Relaxed surfaces of V3MoO6 (Ia-3)

Miller indices refer to the conventional cell with roughly a = 9.6 Å. A slab's termination, or an adsorbate's site, needn't be the most stable one. Unless it was free, the lattice is the bulk crystal's, which may come from another functional.

A (111) slab with NH3 added as an adsorbate (H3Mo12NO72V36, net moment 18 μB), relaxed in r2SCAN+U with the first 40 atoms held:
124
Lattice="13.5049 0 0 6.7525 11.7033 0 0 0 22.0301" pbc="T T F"
O 13.561 5.845 6.105
O 11.821 8.733 6.112
O 15.164 8.821 6.109
O 10.284 5.693 6.376
O 16.967 6.053 6.37
O 13.273 11.663 6.37
O 5.231 2.897 6.519
O 8.378 3.09 6.526
O 11.722 3.134 6.494
O 6.651 5.704 6.515
O 18.421 8.588 6.536
O 10.316 11.65 6.51
V 6.885 1.804 6.923
V 4.88 4.844 6.921
V 8.52 5.062 6.909
V 15.246 5.218 6.892
V 10.427 7.603 6.92
Mo 13.507 7.785 6.933
V 14.849 10.588 6.898
Mo 3.47 1.951 7.045
Mo 10.084 2.009 7.035
Mo 6.72 7.721 7.033
V 12.087 4.978 7.075
V 16.644 7.983 7.069
V 11.758 10.441 7.057
V 13.191 2.107 7.285
O 7.044 9.872 7.343
V 18.578 10.381 7.305
V 8.683 10.979 7.322
O 11.799 0.665 7.378
O 1.436 1.209 7.404
O 8.55 0.678 7.707
O 3.074 3.936 7.707
O 13.869 3.925 7.698
O 8.636 7.062 7.701
O 9.95 9.398 7.668
O 16.67 10.075 7.682
O 11.92 6.876 8.022
O 15.105 6.855 7.997
O 13.503 9.633 8.001
O 6.617 1.994 8.835
O 8.46 4.731 8.824
O 5.178 4.984 8.839
O 3.512 1.753 9.074
O 10.237 2.161 9.066
O 11.619 4.598 9.096
O 6.513 7.811 9.059
O 17.187 7.785 9.097
O 11.683 11.028 9.062
O 13.276 1.85 9.286
O 18.777 10.613 9.299
O 8.42 11.01 9.286
V 11.603 0.832 9.639
V 8.447 1.126 9.621
V 1.656 1.295 9.636
V 3.538 3.824 9.625
V 8.3 6.749 9.61
V 6.998 9.65 9.63
Mo 10.105 9.787 9.726
Mo 6.752 3.904 9.762
Mo 13.505 3.912 9.768
Mo 16.876 9.758 9.763
V 5.216 1.05 9.932
V 9.962 3.998 9.92
V 11.818 6.512 9.91
V 5.059 6.68 9.914
V 15.403 6.98 9.895
V 13.247 9.86 9.877
O 13.728 5.973 10.235
O 11.78 8.528 10.208
O 14.968 8.904 10.235
O 9.82 0.028 10.441
O 1.879 3.223 10.447
O 8.584 8.51 10.437
O 3.268 5.651 10.469
O 9.965 6.06 10.48
O 13.738 11.683 10.479
O 8.327 2.822 10.69
O 5.047 3.076 10.707
O 6.881 5.807 10.692
O 11.909 0.942 11.538
O 1.567 0.954 11.52
O 6.762 9.89 11.523
O 4.874 0.754 11.84
O 10.446 3.872 11.836
O 13.145 3.889 11.841
O 4.958 7.128 11.83
O 17.103 9.436 11.839
O 10.268 10.186 11.777
O 12.09 6.599 12.096
O 15.221 7.144 12.146
V 11.552 8.63 12.124
V 13.815 5.715 12.238
V 15.199 9.125 12.228
O 13.224 9.614 12.263
V 8.521 9.082 12.436
Mo 6.782 0.074 12.509
V 14.916 2.848 12.471
Mo 3.42 5.796 12.5
V 17.122 11.521 12.466
Mo 13.505 0.021 12.611
V 3.07 0.224 12.6
V 11.758 2.585 12.635
V 4.992 2.749 12.625
V 8.621 2.974 12.601
Mo 10.136 5.843 12.579
V 6.637 5.988 12.604
V 5.43 8.914 12.621
O 6.857 2.095 13.019
O 5.129 4.719 13.015
O 8.257 4.885 13.022
O 10.009 7.911 13.004
O 15.347 10.918 13.004
O 15.284 4.687 13.066
O 7.022 7.845 13.139
O 10.045 1.753 13.169
O 3.223 2.129 13.158
O 13.443 1.969 13.44
O 18.602 10.674 13.427
O 8.448 10.778 13.421
N 10.34 5.68 14.831
H 9.496 5.203 15.133
H 10.281 6.643 15.15
H 11.135 5.246 15.285

A (111) slab with NH3 added as an adsorbate (H3Mo12NO72V36, net moment 18 μB), relaxed in r2SCAN+U with the first 40 atoms held:
124
Lattice="13.5049 0 0 6.7525 11.7033 0 0 0 22.0301" pbc="T T F"
O 13.561 5.845 6.105
O 11.821 8.733 6.112
O 15.164 8.821 6.109
O 10.284 5.693 6.376
O 16.967 6.053 6.37
O 13.273 11.663 6.37
O 5.231 2.897 6.519
O 8.378 3.09 6.526
O 11.722 3.134 6.494
O 6.651 5.704 6.515
O 18.421 8.588 6.536
O 10.316 11.65 6.51
V 6.885 1.804 6.923
V 4.88 4.844 6.921
V 8.52 5.062 6.909
V 15.246 5.218 6.892
V 10.427 7.603 6.92
Mo 13.507 7.785 6.933
V 14.849 10.588 6.898
Mo 3.47 1.951 7.045
Mo 10.084 2.009 7.035
Mo 6.72 7.721 7.033
V 12.087 4.978 7.075
V 16.644 7.983 7.069
V 11.758 10.441 7.057
V 13.191 2.107 7.285
O 7.044 9.872 7.343
V 18.578 10.381 7.305
V 8.683 10.979 7.322
O 11.799 0.665 7.378
O 1.436 1.209 7.404
O 8.55 0.678 7.707
O 3.074 3.936 7.707
O 13.869 3.925 7.698
O 8.636 7.062 7.701
O 9.95 9.398 7.668
O 16.67 10.075 7.682
O 11.92 6.876 8.022
O 15.105 6.855 7.997
O 13.503 9.633 8.001
O 6.611 1.994 8.833
O 8.457 4.736 8.825
O 5.178 4.983 8.839
O 3.513 1.749 9.075
O 10.237 2.157 9.064
O 11.623 4.602 9.095
O 6.512 7.809 9.06
O 17.189 7.778 9.094
O 11.684 11.028 9.066
O 13.276 1.848 9.285
O 18.781 10.613 9.298
O 8.425 11.005 9.287
V 11.6 0.83 9.639
V 8.428 1.115 9.627
V 1.657 1.294 9.635
V 3.537 3.82 9.624
V 8.285 6.755 9.605
V 6.997 9.652 9.628
Mo 10.112 9.778 9.72
Mo 6.752 3.9 9.762
Mo 13.502 3.909 9.77
Mo 16.879 9.753 9.759
V 5.226 1.042 9.944
V 9.965 3.985 9.904
V 11.837 6.532 9.915
V 5.055 6.676 9.915
V 15.403 6.975 9.893
V 13.258 9.877 9.885
O 13.726 5.968 10.241
O 11.795 8.54 10.212
O 14.975 8.897 10.223
O 9.821 0.018 10.44
O 1.878 3.221 10.448
O 8.581 8.503 10.435
O 3.267 5.645 10.468
O 9.98 6.057 10.469
O 13.746 11.701 10.499
O 8.325 2.824 10.683
O 5.046 3.069 10.704
O 6.886 5.804 10.698
O 11.905 0.946 11.538
O 1.563 0.956 11.521
O 6.761 9.887 11.523
O 10.433 3.862 11.819
O 13.133 3.89 11.843
O 4.954 7.12 11.832
O 17.106 9.427 11.833
O 10.26 10.172 11.785
O 4.858 0.737 11.855
O 12.065 6.615 12.095
O 15.215 7.134 12.14
V 11.497 8.668 12.145
V 13.79 5.726 12.245
V 15.198 9.114 12.215
O 13.227 9.582 12.245
V 8.502 9.073 12.441
V 14.906 2.855 12.472
Mo 3.41 5.792 12.499
Mo 10.067 5.849 12.493
V 17.112 11.517 12.455
Mo 6.728 0.018 12.604
Mo 13.499 0.021 12.608
V 3.063 0.243 12.608
V 11.753 2.587 12.639
V 4.996 2.752 12.618
V 8.613 2.964 12.598
V 6.627 5.994 12.609
V 5.417 8.917 12.617
O 6.844 2.132 13.009
O 5.126 4.722 13.017
O 8.281 4.91 13.018
O 9.966 7.861 12.996
O 15.35 10.885 13.017
O 15.27 4.688 13.063
O 7.006 7.849 13.137
O 10.03 1.744 13.164
O 3.217 2.131 13.169
O 13.436 1.966 13.438
O 18.595 10.677 13.422
O 8.446 10.775 13.42
N 13.257 11.659 14.859
H 6.496 0.926 15.16
H 14.138 11.251 15.16
H 12.503 11.17 15.327
